Relaxed structures: Fm-3m BaF2(110) on Fd-3m MgSc2S4(110)

3 cells of BaF2(110) on 1 of MgSc2S4(110), with [1-1-2] along [1-10]; the film is strained by −0.2% and −0.2% in the plane and +0.3% along its normal. The learned potential PET-MAD placed the film on the substrate, for up to three pairs of terminations. DFT then relaxed up to 6 Å on each side of the interface, with the rest of the substrate held and the rest of the film rigid, and the same atoms of each slab alone.

The interface (27 Ba, 54 F, 10 Mg, 40 S and 20 Sc atoms), relaxed in r2SCAN+rVV10:
151
Lattice="7.5195 0 0 0 10.6342 0 0 0 51.2" pbc="T T F"
S 3.776 6.367 6.551
S 3.757 1.553 6.888
Sc 3.76 4.106 7.071
Mg 3.76 7.926 8.381
S 1.801 9.395 8.627
S 5.714 9.401 8.632
Sc 2.06 1.17 8.73
Sc 5.458 1.175 8.729
S 1.918 3.827 8.684
S 5.599 3.829 8.689
Mg -0.001 5.178 8.955
S 0.001 1.29 10.281
Sc 0 9.346 10.394
S 3.757 1.477 10.502
Sc 3.76 4.069 10.581
S 3.759 6.582 10.603
S 7.518 6.778 10.641
Mg 3.76 0 12.392
Mg 0 2.659 12.392
S 1.991 4.066 12.392
S 5.529 4.066 12.392
Sc 1.88 6.646 12.392
Sc 5.64 6.646 12.392
S 1.769 9.226 12.392
S 5.751 9.226 12.392
S 3.76 6.568 14.161
S 0 6.725 14.161
Sc 3.76 3.988 14.271
Sc 0 9.305 14.271
S 0 1.251 14.382
S 3.76 1.408 14.382
Sc 1.88 1.329 16.151
Sc 5.64 1.329 16.151
S 1.991 3.909 16.151
S 5.529 3.909 16.151
Mg 0 5.317 16.151
Mg 3.76 7.976 16.151
S 1.769 9.383 16.151
S 5.751 9.383 16.151
S 0 1.251 17.92
S 3.76 1.408 17.92
Sc 3.76 3.988 18.031
Sc 0 9.305 18.031
S 3.76 6.568 18.142
S 0 6.725 18.142
Mg 3.8 10.479 19.773
Mg 7.506 2.642 19.946
S 1.974 4.074 19.907
S 5.503 4.065 19.894
Sc 1.883 6.651 19.886
Sc 5.653 6.657 19.908
S 1.776 9.188 19.888
S 5.844 9.218 20.016
S 3.624 1.439 21.634
S 3.768 6.564 21.642
S 0.03 6.7 21.682
Sc 3.706 4.049 21.785
S 0.113 1.169 21.916
Sc 0.216 9.232 21.994
Sc 5.443 1.12 23.252
S 5.74 3.567 23.307
Sc 2.064 1.211 23.548
Mg 4.247 7.982 23.584
Mg 7.239 5.416 23.691
S 2.126 9.341 23.674
S 1.976 3.965 23.894
S 6.112 9.493 23.924
S 5.298 6.265 25.078
S 3.863 1.441 25.201
Sc 4.295 3.964 25.395
F 5.617 3.368 26.809
F 3.213 4.511 27.007
Ba 0.683 3.731 27.212
F 0.474 1.209 27.287
Ba 3.201 7.333 27.317
Ba 5.735 10.613 27.256
F 0.876 6.245 27.378
F 3.267 9.82 27.412
F 5.583 8.207 27.609
Ba 1.954 0.199 29.324
F 4.556 1.098 29.324
F 1.97 2.901 29.319
Ba 4.47 3.699 29.413
F 6.965 4.485 29.367
F 4.393 6.285 29.4
Ba 6.998 7.194 29.398
F 7.022 9.898 29.446
F 1.95 8.149 29.464
F 3.221 9.939 31.548
Ba 5.735 0.142 31.572
F 0.724 1.059 31.574
F 5.711 2.819 31.562
Ba 0.717 3.687 31.592
F 3.231 4.561 31.564
F 0.721 6.321 31.604
Ba 3.216 7.259 31.592
F 5.726 8.11 31.582
Ba 1.969 0.151 33.764
F 4.475 1.037 33.764
F 1.969 2.809 33.764
Ba 4.475 3.695 33.764
F 6.982 4.582 33.764
F 4.475 6.354 33.764
Ba 6.982 7.24 33.764
F 1.969 8.126 33.764
F 6.982 9.899 33.764
Ba 5.729 0.151 35.947
F 0.715 1.037 35.947
F 5.729 2.809 35.947
Ba 0.715 3.695 35.947
F 3.222 4.582 35.947
F 0.715 6.354 35.947
Ba 3.222 7.24 35.947
F 5.729 8.126 35.947
F 3.222 9.899 35.947
Ba 1.969 0.151 38.13
F 4.475 1.037 38.13
F 1.969 2.809 38.13
Ba 4.475 3.695 38.13
F 6.982 4.582 38.13
F 4.475 6.354 38.13
Ba 6.982 7.24 38.13
F 1.969 8.126 38.13
F 6.982 9.899 38.13
Ba 5.728 0.149 40.299
F 0.726 1.03 40.333
F 5.724 2.814 40.332
Ba 0.715 3.694 40.299
F 3.232 4.575 40.333
F 0.712 6.359 40.332
Ba 3.222 7.239 40.299
F 5.739 8.12 40.333
F 3.218 9.903 40.332
F 4.489 1.027 42.499
F 1.96 2.817 42.497
F 6.996 4.572 42.499
F 4.466 6.362 42.497
F 1.983 8.117 42.499
F 6.973 9.907 42.497
Ba 1.968 0.148 42.576
Ba 4.475 3.693 42.576
Ba 6.981 7.238 42.576
Ba 5.73 0.147 44.559
F 0.63 1.097 44.642
F 5.822 2.744 44.641
Ba 0.717 3.692 44.559
F 3.137 4.642 44.642
F 0.809 6.288 44.641
Ba 3.224 7.237 44.559
F 5.643 8.187 44.642
F 3.316 9.833 44.641

The strained slab of Fm-3m BaF2(110) alone (27 Ba and 54 F atoms), relaxed in r2SCAN+rVV10:
81
Lattice="7.5195 0 0 0 10.6342 0 0 0 30.72" pbc="T T F"
Ba 5.716 0.145 6.744
F 0.626 1.087 6.677
F 5.796 2.748 6.678
Ba 0.704 3.689 6.745
F 3.133 4.631 6.678
F 0.784 6.292 6.678
Ba 3.21 7.234 6.745
F 5.639 8.176 6.678
F 3.29 9.837 6.678
Ba 1.956 0.144 8.741
Ba 4.463 3.689 8.742
Ba 6.969 7.234 8.741
F 4.477 1.022 8.811
F 1.944 2.813 8.812
F 6.984 4.566 8.812
F 4.45 6.358 8.812
F 1.97 8.111 8.812
F 6.956 9.903 8.812
Ba 5.715 0.144 11.012
F 0.71 1.026 10.982
F 5.71 2.808 10.982
Ba 0.702 3.689 11.012
F 3.217 4.571 10.982
F 0.697 6.353 10.983
Ba 3.208 7.234 11.012
F 5.723 8.116 10.982
F 3.203 9.898 10.982
Ba 1.955 0.146 13.179
F 4.462 1.032 13.179
F 1.955 2.804 13.179
Ba 4.462 3.691 13.179
F 6.969 4.577 13.179
F 4.462 6.349 13.179
Ba 6.969 7.235 13.179
F 1.955 8.121 13.179
F 6.969 9.894 13.179
Ba 5.715 0.146 15.362
F 0.702 1.032 15.362
F 5.715 2.804 15.362
Ba 0.702 3.691 15.362
F 3.209 4.577 15.362
F 0.702 6.349 15.362
Ba 3.209 7.235 15.362
F 5.715 8.121 15.362
F 3.209 9.894 15.362
Ba 1.955 0.146 17.544
F 4.462 1.032 17.544
F 1.955 2.804 17.544
Ba 4.462 3.691 17.544
F 6.969 4.577 17.544
F 4.462 6.349 17.544
Ba 6.969 7.235 17.544
F 1.955 8.121 17.544
F 6.969 9.894 17.544
Ba 5.715 0.144 19.714
F 0.713 1.026 19.747
F 5.711 2.809 19.746
Ba 0.702 3.689 19.714
F 3.219 4.57 19.747
F 0.698 6.354 19.746
Ba 3.208 7.234 19.714
F 5.726 8.115 19.747
F 3.205 9.899 19.746
F 4.476 1.022 21.914
F 1.947 2.813 21.912
F 6.982 4.567 21.914
F 4.453 6.358 21.912
F 1.969 8.112 21.914
F 6.96 9.902 21.912
Ba 1.955 0.144 21.991
Ba 4.462 3.688 21.991
Ba 6.968 7.233 21.991
Ba 5.717 0.143 23.973
Ba 0.704 3.687 23.973
Ba 3.211 7.232 23.973
F 0.617 1.093 24.057
F 5.809 2.739 24.055
F 3.123 4.638 24.057
F 0.796 6.284 24.055
F 5.63 8.182 24.057
F 3.302 9.829 24.055
